Relaxed point defects in Y2Mo3O12 (Pba2)

Each is one defect in a periodic cell, named by the atoms that it adds and removes. Nearby atoms may have rearranged, and its site needn't be the most stable one. Unless it was free, the lattice is the bulk crystal's, which may come from another functional.

Pt in place of one Y atom (Mo12O48PtY7, charge +1), loosely relaxed in r2SCAN:
68
Lattice="10.3194 0 0 0 10.3525 0 0 0 10.6012" pbc="T T T"
Y 5.35 3.173 0.043
Y 0.092 1.996 0.055
O 6.335 1.105 0.215
O 3.962 9.119 0.269
O 1.337 10.316 0.307
O 9.168 6.363 0.427
O 8.99 0.068 0.499
O 3.607 1.675 0.497
O 8.725 3.476 0.451
O 6.486 5.26 0.536
O 1.681 6.944 0.599
O 6.719 8.59 0.614
O 3.807 5.077 0.666
O 1.144 4.13 0.781
Mo 3.026 0.088 0.962
Mo 7.278 10.21 1.014
Mo 8.205 5.041 1.059
Mo 2.166 5.426 1.318
O 10.076 8.496 2.207
O 5.602 3.027 2.322
O 0.36 2.062 2.372
O 4.78 7.061 2.382
O 3.07 0.029 2.711
O 7.127 0.065 2.753
O 8.316 4.915 2.804
O 2.104 5.721 3.108
Mo 10.255 8.34 3.948
Mo 5.062 2.994 3.977
O 3.32 3.519 4.017
Mo 0.146 2.286 4.094
Mo 5.078 7.162 4.096
O 6.729 6.714 4.402
O 9.793 6.716 4.413
O 1.602 8.689 4.412
O 8.784 1.981 4.48
O 5.128 1.312 4.589
O 4.945 8.87 4.578
O 0.542 4.001 4.679
O 9.146 9.469 4.741
O 1.213 1.165 4.894
O 6.193 3.953 4.876
Y 7.184 0.141 5.023
Pt 2.319 4.99 4.957
Y 8.36 5.178 5.078
O 4.011 6.053 5.069
Y 3.126 10.216 5.052
O 1.595 6.392 6.207
O 2.51 4.09 6.7
O 6.931 9 6.652
O 3.248 1.305 6.841
O 7.102 1.432 6.814
O 8.702 3.774 6.786
O 3.098 8.787 6.815
O 8.248 6.493 6.887
Mo 2.336 7.395 7.565
Mo 7.935 2.594 7.849
Mo 2.815 2.708 7.796
Mo 7.533 7.808 7.804
O 1.039 7.993 8.581
O 3.485 6.691 8.687
O 9.157 1.777 8.816
O 4.164 3.182 8.789
O 6.199 7.173 8.77
O 1.485 2.368 8.898
O 6.808 3.385 8.94
O 8.696 8.523 8.915
Y 4.995 7.092 10.596
Y 10.24 8.385 10.55

Pt in place of one Y atom (Mo12O48PtY7, charge +3), loosely relaxed in r2SCAN:
68
Lattice="10.3194 0 0 0 10.3525 0 0 0 10.6012" pbc="T T T"
Y 0.045 1.941 0.045
Y 5.185 7.144 0.009
Y 5.305 3.217 0.085
O 1.239 4.023 0.07
O 6.42 1.237 0.333
O 9.176 6.384 0.305
O 4.001 9.109 0.277
O 1.665 6.869 0.427
O 1.365 10.26 0.354
O 3.634 1.653 0.469
O 3.865 5.126 0.481
O 6.788 8.676 0.524
O 9.056 0.059 0.582
O 6.523 5.255 0.596
O 8.785 3.522 0.65
Mo 2.134 5.262 0.902
Mo 3.066 0.072 0.972
Mo 7.319 10.265 1.048
Mo 8.25 5.129 1.101
O 10.239 8.255 2.25
O 0.403 2.139 2.3
O 4.989 7.22 2.33
O 5.212 3.276 2.424
O 3.14 0.02 2.727
O 1.859 5.057 2.659
O 7.144 -0.001 2.787
O 8.408 5.291 2.855
Mo 0.137 2.259 4.022
Mo 0.058 8.212 3.987
Mo 4.993 3.166 4.141
Mo 4.975 7.327 4.06
O 8.872 1.666 4.456
O 1.492 9.049 4.473
O 5.079 1.431 4.601
O 3.388 3.876 4.647
O 0.315 4 4.647
Pt 1.911 5.245 4.59
O 0.306 6.489 4.647
O 5.046 9.043 4.581
O 3.42 6.577 4.658
O 6.429 6.594 4.673
O 8.946 8.942 4.686
O 1.374 1.335 4.809
O 6.37 3.932 4.874
Y 3.221 0.046 5.039
Y 7.14 0.078 5.031
Y 8.335 5.231 5.121
O 2.112 5.49 6.593
O 3.236 1.713 6.699
O 3.042 8.638 6.699
O 6.931 9.029 6.747
O 7.087 1.422 6.794
O 8.578 3.824 6.775
O 8.507 6.665 6.766
O 1.55 4.418 7.405
Mo 2.476 7.274 7.604
Mo 7.835 2.625 7.838
Mo 7.686 7.843 7.8
Mo 2.601 2.821 7.878
O 1.118 7.812 8.503
O 1.503 1.923 8.846
O 9.083 1.889 8.84
O 3.668 6.88 8.777
O 6.444 7.065 8.781
O 3.91 3.357 8.858
O 6.649 3.368 8.905
O 8.847 8.623 8.872
Y 10.278 8.394 10.559

Pt in place of one Y atom (Mo12O48PtY7, charge -1), loosely relaxed in r2SCAN:
68
Lattice="10.3194 0 0 0 10.3525 0 0 0 10.6012" pbc="T T T"
Y 5.212 3.158 0.029
Y 5.072 7.107 0.012
Y 10.264 8.506 0.01
O 1.19 4.007 0.212
O 6.389 1.195 0.295
O 8.819 3.593 0.315
O 3.551 1.669 0.372
O 9.073 6.477 0.378
O 1.587 6.878 0.429
O 6.683 8.605 0.448
O 4.014 9.138 0.368
O 3.832 5.105 0.526
O 6.467 5.2 0.523
O 1.394 10.098 0.646
O 8.933 10.224 0.627
Mo 3.053 0.107 1.04
Mo 8.2 5.101 0.995
Mo 2.106 5.301 0.979
Mo 7.237 10.173 1.033
O 5.396 3.105 2.31
O 4.924 7.149 2.32
O 10.113 8.256 2.323
O 0.264 2 2.496
O 8.347 4.998 2.744
O 1.921 5.285 2.725
O 3.245 0.188 2.795
O 7.052 10.179 2.788
Mo 5.121 3.021 4.04
Mo 5.195 7.287 4.046
Mo 0.04 8.201 4.044
Mo 10.288 2.103 4.161
O 3.5 3.576 4.404
O 6.818 6.739 4.431
O 1.671 8.734 4.429
O 8.627 1.577 4.519
O 5.228 1.319 4.607
O 0.072 3.861 4.648
O 10.233 6.486 4.577
O 5.081 9.002 4.563
O 6.35 3.978 4.849
O 9.114 9.152 4.842
O 3.953 6.348 4.862
Y 3.206 0.04 5.042
O 1.217 1.16 5.006
Y 8.392 5.086 5.028
Y 1.918 5.224 5
Y 7.105 10.302 5.032
O 1.73 6.64 6.744
O 6.915 8.842 6.74
O 3.448 1.441 6.819
O 8.52 3.638 6.762
O 1.991 3.904 6.781
O 8.417 6.413 6.82
O 3.295 9.028 6.809
O 6.988 1.24 6.892
Mo 7.796 2.464 7.849
Mo 2.679 2.668 7.812
Mo 7.657 7.658 7.811
Mo 2.498 7.817 7.806
O 9.038 1.636 8.836
O 1.399 1.934 8.816
O 3.885 3.429 8.834
O 6.418 6.918 8.816
O 8.844 8.435 8.844
O 1.271 8.596 8.782
O 6.642 3.282 8.897
O 3.654 7.025 8.876
Pt 10.274 2.8 9.85

Pt in place of one Y atom (Mo12O48PtY7, charge -3), loosely relaxed in r2SCAN:
68
Lattice="10.3194 0 0 0 10.3525 0 0 0 10.6012" pbc="T T T"
Y 5.194 3.186 0.007
Y 5.074 7.187 0.01
Y 10.306 8.406 0.025
O 9.248 6.364 0.224
O 1.136 4.318 0.347
O 6.728 8.634 0.327
O 4.018 9.245 0.26
O 5.916 1.039 0.479
O 3.389 1.817 0.45
O 3.891 5.136 0.505
O 6.507 5.346 0.477
O 1.798 7.074 0.502
O 8.664 3.543 0.597
O 1.399 10.077 0.644
Pt 8.932 1.602 0.695
O 8.974 9.981 0.755
Mo 3.045 0.175 1
Mo 8.218 5.169 1.016
Mo 2.187 5.442 1.054
Mo 7.112 10.221 1.076
O 5.437 3.306 2.285
O 4.904 7.239 2.338
O 10.145 8.105 2.352
O 0.517 1.975 2.54
O 3.241 0.168 2.762
O 8.343 5.28 2.776
O 2.02 5.428 2.826
O 6.936 10.01 2.81
Mo 5.14 3.077 3.993
Mo 5.188 7.335 4.069
Mo 0.071 8.173 4.067
Mo 0.039 2.108 4.167
O 5.286 1.338 4.358
O 8.688 1.54 4.387
O 3.497 3.57 4.365
O 1.685 8.771 4.423
O 6.811 6.813 4.465
O 0.062 3.874 4.597
O 5.056 9.027 4.646
O 10.278 6.491 4.689
O 6.353 4.023 4.847
O 9.13 9.15 4.814
O 3.996 6.346 4.891
Y 3.239 0.107 4.994
Y 8.396 5.126 5.042
Y 1.943 5.187 5.046
Y 7.121 10.338 5.005
O 1.223 1.178 5.102
O 3.693 1.601 6.548
O 6.801 1.412 6.646
O 8.508 3.735 6.741
O 1.819 6.679 6.714
O 1.912 3.871 6.793
O 8.415 6.493 6.798
O 6.964 8.958 6.763
O 3.252 9.163 6.823
Mo 7.78 2.434 7.723
Mo 2.789 2.608 7.707
Mo 7.653 7.716 7.811
Mo 2.513 7.887 7.787
O 9.027 1.454 8.333
O 1.73 1.61 8.578
O 6.365 6.96 8.738
O 1.227 8.57 8.748
O 3.959 3.39 8.798
O 3.686 7.119 8.846
O 8.842 8.43 8.871
O 6.779 3.094 9.05

Pt in place of one Y atom (Mo12O48PtY7, charge -2, atomic moments summing to 0.9 μB), loosely relaxed in r2SCAN:
68
Lattice="10.3194 0 0 0 10.3525 0 0 0 10.6012" pbc="T T T"
Y 5.237 3.178 0.016
Y 5.056 7.087 0.03
Y 10.247 8.458 0.027
O 1.122 4.141 0.207
O 6.361 1.151 0.302
O 9.147 6.417 0.318
O 3.551 1.681 0.407
O 8.714 3.539 0.386
O 4.045 9.161 0.389
O 3.83 5.097 0.541
O 6.453 5.245 0.502
O 1.664 6.974 0.483
O 6.701 8.559 0.457
O 1.402 10.07 0.633
O 8.925 10.207 0.628
Mo 3.049 0.112 1.049
Mo 8.191 5.095 1.01
Mo 2.103 5.354 0.999
Mo 7.229 10.141 1.032
O 5.439 3.128 2.305
O 4.908 7.153 2.347
O 10.078 8.257 2.35
O 0.34 1.968 2.488
O 3.22 0.186 2.808
O 8.354 5.032 2.773
O 1.916 5.31 2.752
O 7.049 10.136 2.788
Mo 5.127 3.024 4.027
Mo 10.298 2.096 4.138
Mo 5.191 7.291 4.071
Mo 0.038 8.198 4.067
O 8.624 1.573 4.434
O 3.495 3.563 4.365
O 1.672 8.731 4.434
O 6.818 6.756 4.45
O 5.241 1.315 4.559
O 0.077 3.853 4.61
O 10.23 6.488 4.606
O 5.066 9.006 4.588
O 6.332 3.988 4.863
O 3.965 6.337 4.894
O 9.126 9.158 4.876
O 1.194 1.151 5.028
Y 8.393 5.073 5.028
Y 1.919 5.206 5.005
Y 7.108 10.308 5.031
Y 3.202 0.062 5.055
O 8.564 3.614 6.718
O 1.737 6.651 6.733
O 6.909 8.836 6.73
O 6.988 1.251 6.835
O 3.512 1.482 6.76
O 1.976 3.907 6.762
O 8.403 6.405 6.831
O 3.269 9.056 6.829
Mo 7.822 2.453 7.829
Mo 2.705 2.672 7.798
Mo 7.64 7.655 7.814
Mo 2.48 7.825 7.811
O 9.037 1.585 8.778
O 1.448 1.909 8.768
O 6.378 6.932 8.801
O 1.228 8.573 8.777
O 6.666 3.26 8.898
O 3.898 3.431 8.861
O 3.637 7.041 8.885
O 8.814 8.442 8.853
Pt 10.263 2.816 9.841

Pt in place of one Y atom (Mo12O48PtY7, atomic moments summing to 0.9 μB), loosely relaxed in r2SCAN:
68
Lattice="10.3194 0 0 0 10.3525 0 0 0 10.6012" pbc="T T T"
Y 5.074 7.14 0.003
Y 10.257 8.519 0.004
Y 5.206 3.136 0.059
O 1.173 3.948 0.213
O 6.386 1.202 0.278
O 8.815 3.528 0.313
O 3.531 1.688 0.36
O 9.082 6.44 0.355
O 1.588 6.849 0.423
O 6.701 8.612 0.447
O 4.015 9.156 0.369
O 3.819 5.105 0.535
O 6.479 5.199 0.525
O 1.389 10.109 0.635
O 8.936 10.251 0.606
Mo 3.046 0.119 1.036
Mo 8.202 5.084 0.981
Mo 2.103 5.286 0.976
Mo 7.242 10.185 1.024
O 5.397 3.115 2.32
O 4.92 7.147 2.303
O 10.105 8.247 2.3
O 0.268 2.019 2.511
O 8.365 4.998 2.717
O 1.912 5.268 2.705
O 3.237 0.205 2.786
O 7.063 10.198 2.776
Mo 5.195 7.286 4.028
Mo 0.039 8.203 4.023
Mo 5.122 3.027 4.053
Mo 10.292 2.111 4.18
O 3.501 3.583 4.421
O 6.821 6.739 4.409
O 1.669 8.739 4.404
O 8.635 1.58 4.544
O 5.082 9.002 4.544
O 5.229 1.326 4.618
O 10.24 6.488 4.561
O 0.068 3.869 4.674
O 3.949 6.35 4.842
O 9.116 9.152 4.822
O 6.358 3.978 4.86
Y 3.204 0.035 5.031
O 1.223 1.173 5.026
Y 8.39 5.108 5.025
Y 1.92 5.234 5.008
Y 7.107 10.294 5.017
O 1.735 6.63 6.748
O 6.925 8.846 6.732
O 3.458 1.454 6.841
O 8.506 3.629 6.78
O 1.99 3.889 6.8
O 8.417 6.404 6.825
O 3.281 9.039 6.809
O 6.98 1.241 6.915
Mo 2.691 2.671 7.825
Mo 7.657 7.659 7.807
Mo 2.494 7.82 7.805
Mo 7.78 2.466 7.855
O 3.888 3.445 8.833
O 6.416 6.924 8.814
O 8.838 8.436 8.847
O 1.263 8.589 8.785
O 9.08 1.643 8.859
O 1.383 1.929 8.861
O 6.646 3.285 8.904
O 3.648 7.034 8.883
Pt 10.272 2.747 9.885

Pt in place of one Y atom (Mo12O48PtY7, charge +2, atomic moments summing to 0.9 μB), loosely relaxed in r2SCAN:
68
Lattice="10.3194 0 0 0 10.3525 0 0 0 10.6012" pbc="T T T"
Y 0.083 1.977 0.039
Y 5.365 3.163 0.03
Y 5.049 7.11 0.03
O 6.347 1.111 0.234
O 3.971 9.113 0.266
O 1.342 10.304 0.296
O 9.184 6.36 0.426
O 9 0.062 0.512
O 3.611 1.67 0.486
O 8.736 3.475 0.463
O 6.493 5.257 0.549
O 1.696 6.938 0.589
O 6.737 8.589 0.637
O 1.164 4.137 0.744
O 3.808 5.077 0.656
Mo 3.03 0.084 0.953
Mo 7.286 10.215 1.033
Mo 8.218 5.043 1.065
Mo 2.176 5.422 1.294
O 10.089 8.469 2.22
O 5.551 3.056 2.34
O 0.373 2.076 2.358
O 4.765 7.059 2.392
O 3.069 0.028 2.705
O 7.133 0.071 2.769
O 8.335 4.93 2.811
O 2.093 5.713 3.127
Mo 5.058 3.004 4.001
Mo 10.267 8.339 3.963
Mo 0.15 2.286 4.077
O 3.287 3.518 4.083
Mo 5.075 7.167 4.103
O 6.722 6.716 4.401
O 1.62 8.665 4.447
O 8.792 1.977 4.464
O 9.811 6.72 4.454
O 5.132 1.322 4.587
O 4.939 8.87 4.585
O 0.536 4.015 4.662
O 9.169 9.476 4.746
O 1.216 1.166 4.876
O 6.203 3.951 4.885
Pt 2.301 5.003 4.928
Y 7.208 0.154 5.034
Y 3.13 10.228 5.02
Y 8.354 5.178 5.086
O 3.997 6.054 5.08
O 1.576 6.314 6.147
O 2.535 4.044 6.631
O 6.95 9.008 6.652
O 3.255 1.262 6.845
O 7.095 1.452 6.808
O 8.719 3.774 6.781
O 3.131 8.756 6.818
O 8.228 6.487 6.894
Mo 2.351 7.393 7.558
Mo 7.938 2.603 7.845
Mo 2.82 2.678 7.776
Mo 7.531 7.812 7.807
O 1.063 8.004 8.553
O 3.463 6.665 8.672
O 9.149 1.771 8.814
O 4.16 3.16 8.771
O 6.18 7.201 8.769
O 1.49 2.351 8.872
O 6.812 3.401 8.934
O 8.713 8.507 8.915
Y 10.22 8.396 10.563
